Relaxed structures from a DFT study of H on N's site at the threading screw (c-type) dislocation in GaN (P63mc)

They can include metastable forms and reference structures, such as a clean host or a free molecule. Learned potentials proposed many of the starting structures, and made any amorphous part.

The defect in the dipole's cell (Ga336HN335), relaxed in r2SCAN:
672
Lattice="17.5781 -19.2567 2.5678 20.6375 19.2567 -2.5087 0 0 10.3674" pbc="T T T"
N 15.379 13.285 -1.407
N 16.969 10.524 -1.346
N 23.314 10.562 -1.299
N 24.891 13.332 -1.289
N 20.142 10.546 -1.245
N 18.546 13.303 -1.198
N 21.717 13.324 -1.162
N 20.103 16.085 -0.954
N 23.281 16.096 -0.992
Ga 13.752 8.686 -0.926
Ga 26.528 8.729 -0.873
Ga 15.347 11.438 -0.812
Ga 15.35 5.941 -0.663
Ga 24.937 5.983 -0.662
Ga 16.946 8.693 -0.689
Ga 23.335 8.726 -0.66
Ga 24.925 11.479 -0.727
Ga 20.141 8.711 -0.598
Ga 18.538 11.451 -0.625
Ga 21.731 11.469 -0.597
Ga 16.934 14.194 -0.588
Ga 18.55 5.957 -0.511
Ga 21.745 5.973 -0.508
Ga 20.121 14.213 -0.466
Ga 23.315 14.224 -0.51
N 4.238 3.238 -0.25
Ga 16.963 3.208 -0.329
Ga 20.158 3.22 -0.277
Ga 23.346 3.237 -0.338
Ga 18.501 16.958 -0.254
Ga 21.691 16.967 -0.229
Ga 12.198 0.461 0.019
Ga 15.392 0.467 -0.009
Ga 18.583 0.469 0.003
Ga 21.766 0.481 0.011
Ga 24.935 0.508 -0.018
N 32.825 3.338 0.033
N 7.488 3.225 0.058
N 9.257 0.388 0.234
Ga 2.619 2.289 0.232
Ga 23.396 -2.264 0.376
Ga 5.818 2.285 0.353
Ga 34.417 2.322 0.4
Ga 13.828 -2.279 0.483
N 9.049 5.941 0.497
N 31.223 6.01 0.513
Ga 26.582 -2.241 0.602
N 29.557 3.292 0.745
N 10.619 8.691 0.687
Ga 24.984 -5.021 0.772
N 8.943 -3.138 0.779
Ga 31.286 2.31 0.774
N 10.736 3.207 0.804
N 29.651 8.755 0.756
N 7.426 -5.918 0.925
Ga 12.243 -5.015 0.913
Ga 10.631 -2.239 0.94
Ga 9.046 2.382 0.869
Ga 7.389 5.026 0.87
Ga 32.88 5.085 0.883
N 12.222 5.934 0.966
N 28.051 6.002 0.959
N 13.794 8.684 1.03
Ga 26.566 -7.797 1.07
N 31.367 -3.19 1.118
Ga 8.983 7.769 1.143
N 26.479 8.749 1.081
N 15.392 11.426 1.141
Ga 10.649 -7.76 1.152
Ga 28.153 -5.018 1.169
N 24.894 11.505 1.228
N 5.805 -3.159 1.317
N 15.376 5.911 1.293
N 24.909 5.959 1.293
N 16.968 8.677 1.265
N 23.315 8.723 1.294
N 18.555 11.455 1.329
Ga 29.738 -7.808 1.432
Ga 9.059 -4.977 1.368
N 13.804 3.131 1.434
N 26.506 3.178 1.364
Ga 10.581 5.017 1.386
Ga 29.703 5.082 1.376
N 18.559 5.926 1.444
N 21.738 5.944 1.447
N 20.143 8.701 1.356
N 21.724 11.48 1.356
N 16.977 14.21 1.367
N 23.302 14.257 1.445
Ga 7.476 -7.763 1.508
N 34.517 -3.19 1.499
Ga 29.741 -2.211 1.522
Ga 12.164 7.776 1.528
N 20.134 14.235 1.488
N 16.98 3.16 1.628
N 23.346 3.181 1.619
Ga 28.108 7.83 1.569
Ga 13.758 10.522 1.634
Ga 31.323 -5.058 1.659
N 7.155 -0.367 1.663
N 28.272 0.377 1.705
N 20.165 3.175 1.679
Ga 26.518 10.579 1.726
N 18.542 16.992 1.701
N 21.705 17.004 1.725
Ga 5.871 -5.026 1.788
N 4.151 -0.388 1.805
Ga 26.538 5.065 1.838
Ga 15.35 7.773 1.832
Ga 15.371 13.24 1.823
Ga 7.39 -2.249 1.89
N 1.005 -0.406 1.85
N 32.855 -0.426 1.862
N 36.043 -0.406 1.907
N 15.42 0.393 1.947
N 24.996 0.412 1.945
Ga 28.162 2.334 1.88
Ga 13.754 5.021 1.863
Ga 24.933 7.815 1.86
Ga 16.954 10.515 1.884
Ga 23.333 10.562 1.93
Ga 24.923 13.325 1.939
N 12.252 0.288 1.974
N 18.6 0.417 1.959
N 21.79 0.423 1.968
Ga 18.55 7.784 1.994
Ga 21.743 7.802 2.004
Ga 20.142 10.541 1.985
Ga 18.543 13.277 2.032
Ga 32.9 -2.326 2.125
N 29.53 -0.296 2.053
Ga 12.231 2.217 2.051
Ga 16.956 5.036 2.094
Ga 23.347 5.059 2.091
Ga 21.73 13.302 2.066
Ga 4.238 -2.277 2.187
N 2.607 2.352 2.188
Ga 20.154 5.047 2.163
Ga 23.313 16.061 2.235
N 15.385 -16.018 2.317
N 18.597 -16.022 2.253
N 17.023 -2.334 2.278
N 20.218 -2.325 2.258
N 23.423 -2.324 2.334
Ga 8.8 0.343 2.309
Ga 15.386 2.286 2.314
Ga 24.958 2.316 2.287
N 5.796 2.38 2.302
Ga 20.121 16.041 2.273
N 13.84 -2.358 2.435
Ga 18.573 2.298 2.395
Ga 21.765 2.308 2.396
N 34.41 2.357 2.36
N 16.999 -13.282 2.509
N 20.207 -13.285 2.511
N 18.619 -5.066 2.484
N 21.817 -5.063 2.528
Ga 31.318 0.626 2.549
N 18.609 -10.544 2.608
N 17.016 -7.802 2.633
N 20.215 -7.805 2.615
N 15.423 -5.073 2.587
N 26.657 -2.344 2.579
Ga 2.586 0.463 2.587
Ga 5.707 0.474 2.584
N 23.42 -13.295 2.689
N 13.802 -13.244 2.669
N 15.41 -10.531 2.691
N 21.814 -10.548 2.682
N 23.414 -7.804 2.749
N 25.014 -5.055 2.727
Ga 17.013 -0.451 2.698
Ga 20.195 -0.444 2.699
Ga 23.387 -0.433 2.723
Ga 26.59 -0.43 2.736
Ga 34.459 0.45 2.67
Ga 37.636 0.455 2.662
Ga 16.997 -16.968 2.805
N 13.815 -7.802 2.803
Ga 13.849 -0.457 2.752
N 8.96 2.27 2.826
N 31.176 2.536 2.833
N 7.417 5.056 2.824
N 32.851 5.122 2.842
N 25.014 -10.56 2.91
N 12.201 -10.513 2.926
N 12.232 -5.081 2.865
N 10.678 -2.417 2.9
N 26.601 -7.812 3.025
Ga 18.623 -3.197 2.976
Ga 21.81 -3.19 3.008
Ga 4.192 3.21 2.976
Ga 15.41 -14.211 3.134
Ga 18.6 -14.22 3.062
Ga 21.786 -14.223 3.147
N 10.608 -7.756 3.109
N 28.202 -5.08 3.125
Ga 15.448 -3.204 3.068
Ga 10.715 -0.531 3.106
N 9.029 7.758 3.101
Ga 17.014 -11.464 3.242
Ga 20.199 -11.466 3.24
Ga 17.032 -5.953 3.205
Ga 20.212 -5.95 3.179
Ga 25.008 -3.171 3.174
Ga 15.434 -8.704 3.348
Ga 18.615 -8.709 3.257
Ga 21.797 -8.709 3.319
Ga 23.393 -5.946 3.302
N 9.006 -4.982 3.329
Ga 7.371 3.175 3.27
Ga 32.863 3.248 3.281
N 10.626 4.965 3.348
N 29.618 5.092 3.334
Ga 23.38 -11.474 3.399
Ga 13.834 -11.438 3.401
N 29.785 -7.816 3.388
Ga 13.855 -5.962 3.389
Ga 12.302 -3.232 3.367
Ga 24.972 -8.721 3.53
N 7.428 -7.741 3.465
N 29.931 -2.489 3.471
N 12.205 7.742 3.487
N 28.062 7.824 3.527
Ga 12.24 -8.685 3.582
Ga 26.556 -5.965 3.588
N 31.416 -5.109 3.608
N 13.792 10.514 3.59
Ga 10.649 -11.433 3.706
Ga 10.653 -5.92 3.734
N 5.838 -4.973 3.746
Ga 28.194 -3.248 3.676
Ga 8.976 5.916 3.722
Ga 31.289 5.979 3.736
N 26.483 10.579 3.682
N 7.423 -2.167 3.849
N 27.984 2.282 3.832
N 13.8 4.98 3.82
N 26.469 5.053 3.795
N 15.381 7.755 3.788
N 24.898 7.808 3.815
N 16.97 10.524 3.837
N 15.382 13.282 3.776
Ga 9.06 -8.675 3.916
Ga 28.149 -8.728 3.858
Ga 29.657 3.262 3.937
N 18.559 7.773 3.947
Ga 10.571 8.685 3.914
N 20.141 10.547 3.939
N 23.312 10.565 3.885
N 24.889 13.336 3.895
Ga 29.749 -5.986 4.013
Ga 9.075 -3.157 3.984
N 12.243 2.176 3.995
Ga 10.563 3.132 3.996
N 16.974 5.007 4.048
N 23.314 5.039 4.045
N 21.73 7.792 3.957
Ga 29.701 8.74 3.984
N 18.546 13.303 3.987
N 21.716 13.325 4.022
N 32.995 -2.299 4.071
N 4.246 -2.229 4.143
Ga 29.755 -0.687 4.097
N 20.148 5.024 4.116
Ga 7.473 -5.919 4.153
N 24.889 2.283 4.241
Ga 12.155 5.922 4.193
Ga 28.105 6.002 4.195
N 20.105 16.084 4.23
N 23.281 16.098 4.192
N 15.389 2.246 4.268
N 18.568 2.264 4.349
N 21.74 2.274 4.35
Ga 13.752 8.685 4.258
Ga 26.518 8.744 4.313
Ga 31.398 -3.327 4.362
Ga 15.348 11.436 4.372
Ga 5.888 -3.17 4.542
N 2.634 0.502 4.541
N 5.84 0.535 4.517
Ga 15.349 5.941 4.52
Ga 24.927 5.992 4.522
Ga 16.945 8.693 4.495
Ga 23.331 8.73 4.524
Ga 24.921 11.485 4.458
N 31.328 0.395 4.595
N 34.498 0.486 4.622
N 37.663 0.492 4.617
Ga 26.517 3.263 4.589
Ga 20.139 8.713 4.586
Ga 18.537 11.451 4.56
Ga 21.729 11.471 4.587
Ga 16.933 14.192 4.6
Ga 34.527 -3.248 4.73
N 13.779 -0.504 4.708
N 16.984 -0.488 4.653
N 20.168 -0.481 4.654
N 23.326 -0.479 4.676
N 26.411 -0.483 4.695
Ga 13.746 3.195 4.656
Ga 18.548 5.958 4.673
Ga 21.74 5.976 4.676
Ga 20.121 14.212 4.719
Ga 23.314 14.226 4.675
N 16.988 -16.913 4.762
Ga 23.336 3.243 4.845
N 18.605 -3.223 4.931
Ga 7.499 -0.401 4.903
Ga 28.018 0.525 4.891
N 4.241 3.238 4.933
Ga 16.96 3.209 4.854
Ga 20.153 3.222 4.906
Ga 18.505 16.955 4.934
N 18.597 -14.173 5.017
N 15.397 -3.225 5.025
N 21.81 -3.223 4.965
Ga 32.906 -0.532 4.999
Ga 4.247 -0.447 5.039
Ga 21.691 16.967 4.956
N 15.397 -14.172 5.091
N 21.794 -14.169 5.1
N 20.215 -5.963 5.134
N 25.016 -3.224 5.135
Ga 1.045 -0.46 5.079
Ga 36.077 -0.477 5.137
N 10.461 -0.402 5.087
N 17.004 -11.437 5.197
N 20.205 -11.438 5.193
N 18.61 -8.7 5.211
N 17.009 -5.959 5.16
Ga 12.197 0.462 5.203
Ga 15.389 0.467 5.175
Ga 18.576 0.47 5.187
Ga 21.749 0.482 5.195
Ga 24.892 0.515 5.17
N 7.489 3.225 5.241
N 32.841 3.235 5.243
N 15.407 -8.691 5.302
N 21.814 -8.707 5.273
N 13.798 -5.95 5.345
N 23.419 -5.969 5.259
N 12.167 -3.197 5.331
N 23.406 -11.455 5.353
N 13.807 -11.418 5.357
N 9.258 0.389 5.418
Ga 2.624 2.288 5.416
Ga 15.399 -16.054 5.536
Ga 18.589 -16.049 5.48
N 12.199 -8.682 5.538
N 25.01 -8.73 5.486
N 26.608 -5.982 5.547
Ga 17.012 -2.281 5.507
Ga 20.201 -2.277 5.486
Ga 5.82 2.285 5.537
N 28.218 -3.221 5.632
Ga 23.385 -2.265 5.557
Ga 34.47 2.261 5.579
Ga 17.007 -13.298 5.737
Ga 20.188 -13.296 5.74
N 10.607 -11.432 5.663
N 10.589 -5.92 5.693
Ga 18.615 -5.031 5.714
Ga 13.827 -2.278 5.667
N 9.05 5.94 5.681
N 31.237 5.979 5.693
Ga 18.606 -10.542 5.838
N 28.196 -8.742 5.815
Ga 20.205 -7.787 5.845
Ga 15.429 -5.03 5.818
Ga 21.8 -5.03 5.757
Ga 26.556 -2.244 5.777
Ga 31.295 2.235 5.813
Ga 13.837 -13.274 5.901
Ga 23.371 -13.308 5.915
Ga 15.427 -10.532 5.924
Ga 21.79 -10.546 5.911
N 9.017 -8.68 5.872
Ga 17.022 -7.783 5.864
N 29.631 3.204 5.904
N 10.619 8.689 5.87
N 29.659 8.741 5.94
Ga 13.835 -7.778 6.034
Ga 23.389 -7.792 5.977
N 29.789 -5.975 5.971
Ga 24.977 -5.026 5.954
N 8.943 -3.136 5.963
N 10.737 3.207 5.988
Ga 24.974 -10.566 6.138
N 7.425 -5.913 6.109
Ga 12.243 -5.013 6.097
Ga 10.631 -2.238 6.124
Ga 9.047 2.382 6.054
Ga 7.389 5.026 6.054
Ga 32.881 5.036 6.066
N 12.223 5.934 6.149
Ga 12.24 -10.524 6.155
N 28.079 5.966 6.151
N 13.795 8.684 6.214
Ga 10.649 -7.755 6.336
Ga 26.561 -7.805 6.252
Ga 28.134 -5.047 6.347
N 31.382 -3.2 6.294
Ga 8.983 7.768 6.327
N 26.49 8.736 6.268
N 15.392 11.428 6.325
N 16.968 8.678 6.449
N 24.897 11.501 6.413
N 5.805 -3.157 6.501
N 26.528 3.167 6.549
Ga 29.731 5.027 6.545
N 15.377 5.911 6.477
N 24.916 5.953 6.478
N 20.143 8.703 6.54
N 23.319 8.721 6.478
N 18.552 11.461 6.513
N 21.724 11.482 6.541
Ga 29.738 -7.811 6.615
Ga 9.059 -4.974 6.552
Ga 29.69 -2.324 6.631
N 13.804 3.131 6.618
Ga 10.582 5.016 6.57
N 18.56 5.927 6.628
N 21.74 5.945 6.631
N 16.967 14.225 6.554
N 23.301 14.257 6.629
Ga 7.474 -7.758 6.692
N 34.519 -3.191 6.689
Ga 12.164 7.775 6.712
N 20.129 14.241 6.672
Ga 31.327 -5.064 6.845
N 7.156 -0.366 6.848
N 16.98 3.161 6.812
N 23.35 3.181 6.803
Ga 28.12 7.809 6.753
Ga 13.758 10.521 6.819
N 28.22 0.356 6.873
N 20.166 3.175 6.863
Ga 26.522 10.572 6.91
N 18.523 17.004 6.887
N 21.696 17.006 6.91
Ga 5.87 -5.023 6.972
N 1.007 -0.406 7.035
N 4.152 -0.387 6.989
N 32.898 -0.429 6.974
Ga 13.755 5.021 7.047
Ga 26.545 5.054 7.023
Ga 15.351 7.773 7.016
Ga 24.937 7.811 7.044
Ga 15.369 13.242 7.009
Ga 7.39 -2.248 7.074
N 36.048 -0.413 7.099
N 15.419 0.393 7.131
N 18.598 0.417 7.143
N 24.982 0.414 7.135
Ga 28.179 2.306 7.053
Ga 16.953 10.517 7.068
Ga 23.333 10.561 7.115
Ga 24.922 13.323 7.123
N 29.468 -0.378 7.151
N 12.252 0.287 7.158
N 21.785 0.424 7.153
Ga 12.232 2.216 7.235
Ga 18.55 7.784 7.178
Ga 21.744 7.803 7.188
Ga 20.141 10.544 7.169
Ga 18.536 13.286 7.216
Ga 32.902 -2.327 7.311
Ga 16.957 5.036 7.278
Ga 20.155 5.048 7.347
Ga 23.35 5.058 7.276
Ga 21.726 13.305 7.25
N 18.604 -16.021 7.436
Ga 4.238 -2.276 7.371
N 20.214 -2.325 7.442
N 2.609 2.353 7.372
Ga 23.308 16.062 7.419
N 15.397 -16.023 7.494
N 17.021 -2.335 7.462
N 23.415 -2.324 7.517
Ga 8.8 0.344 7.494
Ga 15.387 2.286 7.498
Ga 24.963 2.316 7.472
N 34.439 2.335 7.538
N 5.797 2.38 7.486
Ga 20.108 16.049 7.458
N 13.839 -2.359 7.619
Ga 31.284 0.373 7.589
Ga 18.574 2.298 7.579
Ga 21.767 2.308 7.58
N 16.998 -13.285 7.693
N 20.207 -13.285 7.695
N 18.617 -5.068 7.668
N 21.814 -5.064 7.712
N 18.607 -10.546 7.792
N 17.013 -7.806 7.817
N 20.213 -7.806 7.799
N 15.421 -5.075 7.771
N 26.64 -2.345 7.758
Ga 2.587 0.463 7.772
Ga 5.707 0.475 7.768
Ga 37.636 0.455 7.846
N 13.796 -13.275 7.857
N 23.42 -13.296 7.873
N 15.405 -10.542 7.877
N 21.813 -10.549 7.865
N 23.412 -7.807 7.933
N 25.008 -5.059 7.911
Ga 13.848 -0.457 7.936
Ga 17.012 -0.452 7.883
Ga 20.192 -0.444 7.884
Ga 23.38 -0.433 7.909
Ga 26.572 -0.429 7.921
Ga 34.453 0.438 7.854
N 31.248 2.218 7.943
Ga 17.01 -16.972 7.986
N 13.814 -7.806 7.987
N 12.232 -5.084 8.05
N 8.961 2.27 8.011
N 7.418 5.056 8.007
N 32.834 5.057 8.01
N 25.012 -10.564 8.094
N 12.202 -10.525 8.111
N 10.677 -2.418 8.084
Ga 18.601 -14.22 8.247
N 26.595 -7.823 8.208
Ga 18.62 -3.199 8.16
Ga 21.806 -3.191 8.192
Ga 4.193 3.211 8.16
Ga 15.415 -14.223 8.321
Ga 21.787 -14.223 8.331
N 10.609 -7.761 8.293
N 28.183 -5.112 8.304
Ga 15.447 -3.205 8.252
Ga 10.715 -0.532 8.29
N 9.029 7.758 8.285
Ga 17.014 -11.467 8.427
Ga 20.198 -11.467 8.424
Ga 18.613 -8.71 8.442
Ga 17.03 -5.956 8.39
Ga 20.21 -5.951 8.363
Ga 24.996 -3.175 8.357
Ga 32.853 3.167 8.448
Ga 15.431 -8.711 8.533
Ga 21.795 -8.71 8.503
Ga 23.388 -5.948 8.486
N 9.007 -4.984 8.513
Ga 7.372 3.176 8.454
N 10.627 4.966 8.531
N 29.658 4.995 8.505
Ga 13.829 -11.458 8.587
Ga 23.379 -11.476 8.583
N 29.785 -7.819 8.571
N 7.431 -7.746 8.649
Ga 13.854 -5.966 8.573
Ga 12.302 -3.234 8.551
N 29.877 -2.594 8.573
Ga 24.968 -8.727 8.715
N 12.205 7.743 8.67
N 28.077 7.791 8.708
Ga 12.239 -8.693 8.766
Ga 26.541 -5.983 8.778
N 31.414 -5.107 8.795
N 13.792 10.515 8.774
Ga 10.654 -11.455 8.889
Ga 10.653 -5.924 8.918
N 5.838 -4.975 8.93
Ga 28.142 -3.297 8.868
Ga 8.977 5.917 8.906
Ga 31.294 5.947 8.923
N 26.489 10.567 8.865
Ga 28.148 -8.73 9.041
N 7.421 -2.168 9.033
N 28.001 2.239 9.012
N 13.8 4.98 9.004
N 26.482 5.033 8.977
N 15.381 7.755 8.972
N 24.904 7.799 8.998
Ga 9.063 -8.685 9.099
Ga 29.651 -0.827 9.119
N 18.56 7.772 9.131
N 21.733 7.79 9.141
Ga 10.572 8.686 9.098
Ga 29.746 -5.991 9.197
Ga 9.074 -3.159 9.168
N 12.244 2.176 9.179
Ga 10.564 3.132 9.18
Ga 29.677 3.174 9.177
N 16.975 5.007 9.232
N 23.321 5.034 9.229
Ga 29.705 8.727 9.167
Ga 7.473 -5.922 9.336
N 4.242 -2.23 9.327
N 32.956 -2.247 9.271
H 31.317 -0.215 9.312
N 20.152 5.022 9.3
N 24.903 2.277 9.423
Ga 12.155 5.922 9.376
Ga 28.127 5.963 9.375
N 15.39 2.245 9.452
N 18.572 2.263 9.533
N 21.747 2.272 9.533
Ga 31.376 -3.324 9.551
Ga 5.886 -3.171 9.725
N 2.624 0.502 9.725
N 5.836 0.534 9.701
N 16.988 -0.488 9.838
N 20.18 -0.481 9.839
N 34.427 0.517 9.813
N 37.637 0.496 9.802
Ga 13.748 3.195 9.84
Ga 26.533 3.248 9.776
N 16.995 -16.915 9.944
Ga 34.498 -3.222 9.912
N 13.781 -0.505 9.893
N 23.355 -0.478 9.863
N 26.496 -0.465 9.882
N 18.608 -3.223 10.116
N 21.817 -3.221 10.149
Ga 7.497 -0.402 10.086
Ga 28.11 0.553 10.115
N 18.597 -14.174 10.201
N 15.398 -3.226 10.209
Ga 4.241 -0.447 10.222
N 15.396 -14.181 10.276
N 21.795 -14.168 10.284
N 17.009 -5.961 10.344
N 20.217 -5.962 10.318
N 25.033 -3.215 10.32
Ga 1.03 -0.457 10.262
Ga 36.04 -0.462 10.319
N 10.461 -0.402 10.271
Ga 32.831 -0.419 10.287
N 17.002 -11.439 10.38
N 20.205 -11.438 10.377
N 18.61 -8.701 10.395
N 23.424 -5.965 10.443
N 23.407 -11.453 10.537
N 13.799 -11.441 10.539
N 15.404 -8.699 10.486
N 21.815 -8.705 10.457
N 13.797 -5.954 10.529
N 12.167 -3.198 10.515
Ga 15.404 -16.061 10.726
Ga 18.591 -16.05 10.664
N 12.198 -8.692 10.722
N 25.013 -8.726 10.671
N 26.619 -5.97 10.736
Ga 17.014 -2.281 10.691
Ga 20.205 -2.277 10.67
N 10.608 -11.46 10.846
N 28.256 -3.187 10.828
Ga 17.004 -13.3 10.922
Ga 20.188 -13.296 10.924
N 10.589 -5.925 10.877
Ga 18.615 -5.031 10.898
Ga 21.803 -5.029 10.941
Ga 18.605 -10.542 11.022
N 28.196 -8.741 10.999
Ga 17.019 -7.786 11.047
Ga 20.205 -7.786 11.029
Ga 15.429 -5.032 11.001
Ga 13.82 -13.304 11.082
Ga 23.372 -13.307 11.099
Ga 15.42 -10.542 11.106
Ga 21.791 -10.545 11.095
N 9.02 -8.691 11.055
Ga 13.833 -7.782 11.217
Ga 23.391 -7.789 11.162
N 29.79 -5.974 11.153
Ga 24.976 -10.563 11.322
Ga 12.238 -10.536 11.338
